Relaxed crystal structures

BaOs4Sb12 (Im-3), relaxed in r2SCAN+rVV10:
{"group": "Im-3", "cell": {"a": 9.367}, "sites": [["Ba", "2a", 0, 0, 0], ["Os", "8c", 0.25, 0.25, 0.25], ["Sb", "24g", 0, 0.1585, 0.3435]]}

BaRu2Sb2 (I4/mmm), relaxed in r2SCAN+rVV10:
{"group": "I4/mmm", "cell": {"a": 4.461, "c": 12.1}, "sites": [["Ba", "2a", 0, 0, 0], ["Ru", "4d", 0, 0.5, 0.25], ["Sb", "4e", 0, 0, 0.3564]]}

Ba2NiSb2 (Ibam), relaxed in r2SCAN+rVV10:
{"group": "Ibam", "cell": {"a": 7.113, "b": 14.072, "c": 6.699}, "sites": [["Ba", "8j", 0.192, 0.3606, 0], ["Ni", "4a", 0, 0, 0.25], ["Sb", "8j", 0.185, 0.1013, 0]]}

BaGaSb (Cmcm), relaxed in PBE:
{"group": "Cmcm", "cell": {"a": 5.085, "b": 18.206, "c": 4.681}, "sites": [["Ba", "4c", 0, 0.362, 0.25], ["Ga", "4c", 0, 0.0321, 0.25], ["Sb", "4c", 0, 0.1743, 0.25]]}

BaRh2Sb2 (I4/mmm), relaxed in r2SCAN+rVV10:
{"group": "I4/mmm", "cell": {"a": 4.26, "c": 13.499}, "sites": [["Ba", "2a", 0, 0, 0], ["Rh", "4d", 0, 0.5, 0.25], ["Sb", "4e", 0, 0, 0.3592]]}

BaRh2Sb2 (P4/nmm), relaxed in r2SCAN+rVV10:
{"group": "P4/nmm", "origin": 2, "cell": {"a": 4.658, "c": 10.548}, "sites": [["Ba", "2c", 0.25, 0.25, 0.2502], ["Rh", "2a", 0.75, 0.25, 0], ["Rh", "2c", 0.25, 0.25, 0.6193], ["Sb", "2b", 0.75, 0.25, 0.5], ["Sb", "2c", 0.25, 0.25, 0.8751]]}

Ba2RhSb2 (Ibam), relaxed in r2SCAN+rVV10:
{"group": "Ibam", "cell": {"a": 7.22, "b": 14.152, "c": 6.783}, "sites": [["Ba", "8j", 0.1894, 0.3607, 0], ["Rh", "4a", 0, 0, 0.25], ["Sb", "8j", 0.1899, 0.1045, 0]]}

BaPd2Sb2 (P4/mmm), relaxed in r2SCAN+rVV10:
{"group": "P4/mmm", "cell": {"a": 4.532, "c": 6.176}, "sites": [["Ba", "1a", 0, 0, 0], ["Pd", "2e", 0, 0.5, 0.5], ["Sb", "2h", 0.5, 0.5, 0.2597]]}

BaIr2Sb2 (I4/mmm), relaxed in r2SCAN+rVV10:
{"group": "I4/mmm", "cell": {"a": 4.228, "c": 13.724}, "sites": [["Ba", "2a", 0, 0, 0], ["Ir", "4d", 0, 0.5, 0.25], ["Sb", "4e", 0, 0, 0.3607]]}

BaTi2Sb2 (I4/mmm), relaxed in PBE:
{"group": "I4/mmm", "cell": {"a": 4.362, "c": 14.493}, "sites": [["Ba", "2a", 0, 0, 0], ["Ti", "4d", 0, 0.5, 0.25], ["Sb", "4e", 0, 0, 0.3693]]}

BaV2Sb2 (I4/mmm), relaxed in r2SCAN+rVV10:
{"group": "I4/mmm", "cell": {"a": 4.552, "c": 13.264}, "sites": [["Ba", "2a", 0, 0, 0], ["V", "4d", 0, 0.5, 0.25], ["Sb", "4e", 0, 0, 0.3627]]}

BaV2Sb2 (I4/mmm), no spin, relaxed in r2SCAN+rVV10:
{"group": "I4/mmm", "cell": {"a": 4.039, "c": 15.158}, "sites": [["Ba", "2a", 0, 0, 0], ["V", "4d", 0, 0.5, 0.25], ["Sb", "4e", 0, 0, 0.3657]]}

BaCo2Sb2 (I4/mmm), relaxed in r2SCAN+rVV10:
{"group": "I4/mmm", "cell": {"a": 4.434, "c": 11.452}, "sites": [["Ba", "2a", 0, 0, 0], ["Co", "4d", 0, 0.5, 0.25], ["Sb", "4e", 0, 0, 0.3516]]}

BaNi2Sb2 (I4/mmm), relaxed in r2SCAN+rVV10:
{"group": "I4/mmm", "cell": {"a": 4.496, "c": 11.125}, "sites": [["Ba", "2a", 0, 0, 0], ["Ni", "4d", 0, 0.5, 0.25], ["Sb", "4e", 0, 0, 0.3527]]}

BaNi2Sb2 (C2/m), relaxed in r2SCAN+rVV10:
{"group": "I2/m", "cell": {"a": 4.576, "b": 4.394, "c": 11.286, "beta": 92.86}, "sites": [["Ba", "2a", 0, 0, 0], ["Ni", "4i", 0.4223, 0, 0.246], ["Sb", "4i", 0.9467, 0, 0.3454]]}

Ba2Ni3Sb4 (Ibam), relaxed in r2SCAN+rVV10:
{"group": "Ibam", "cell": {"a": 6.389, "b": 12.741, "c": 10.903}, "sites": [["Ba", "8j", 0.2481, 0.1245, 0], ["Ni", "4b", 0.5, 0, 0.25], ["Ni", "8g", 0, 0.2499, 0.25], ["Sb", "16k", 0.2494, 0.1253, 0.352]]}

BaNiSb2 (Cccm), relaxed in PBE:
{"group": "Cccm", "cell": {"a": 6.601, "b": 10.589, "c": 6.513}, "sites": [["Ba", "4f", 0.25, 0.75, 0], ["Ni", "4a", 0, 0, 0.25], ["Sb", "8l", 0.2449, 0.1046, 0]]}

Ba3Ni4Sb6 (C2/m), relaxed in PBE:
{"group": "C2/m", "cell": {"a": 10.76, "b": 6.553, "c": 10.951, "beta": 115.5}, "sites": [["Ba", "2a", 0, 0, 0], ["Ba", "4i", 0.3389, 0, 0.6579], ["Ni", "8j", 0.1753, 0.2081, 0.8396], ["Sb", "4i", 0.0175, 0, 0.3313], ["Sb", "4i", 0.2925, 0, 0.3039], ["Sb", "4i", 0.3613, 0, 0.0228]]}

Ba2Ni3Sb4 (C2/c), relaxed in PBE:
{"group": "C2/c", "cell": {"a": 16.645, "b": 6.493, "c": 11.023, "beta": 129.79}, "sites": [["Ba", "8f", 0.1253, 0.249, 0.127], ["Ni", "4e", 0, 0.483, 0.25], ["Ni", "8f", 0.2489, 0.4634, 0.999], ["Sb", "8f", 0.1161, 0.2465, 0.7597], ["Sb", "8f", 0.1345, 0.2487, 0.4787]]}

Ba3Ni4Sb6 (C2/m), relaxed in r2SCAN+rVV10:
{"group": "C2/m", "cell": {"a": 10.65, "b": 6.472, "c": 10.889, "beta": 115.87}, "sites": [["Ba", "2a", 0, 0, 0], ["Ba", "4i", 0.3362, 0, 0.6553], ["Ni", "8j", 0.175, 0.209, 0.841], ["Sb", "4i", 0.0182, 0, 0.329], ["Sb", "4i", 0.2938, 0, 0.3034], ["Sb", "4i", 0.3621, 0, 0.0224]]}
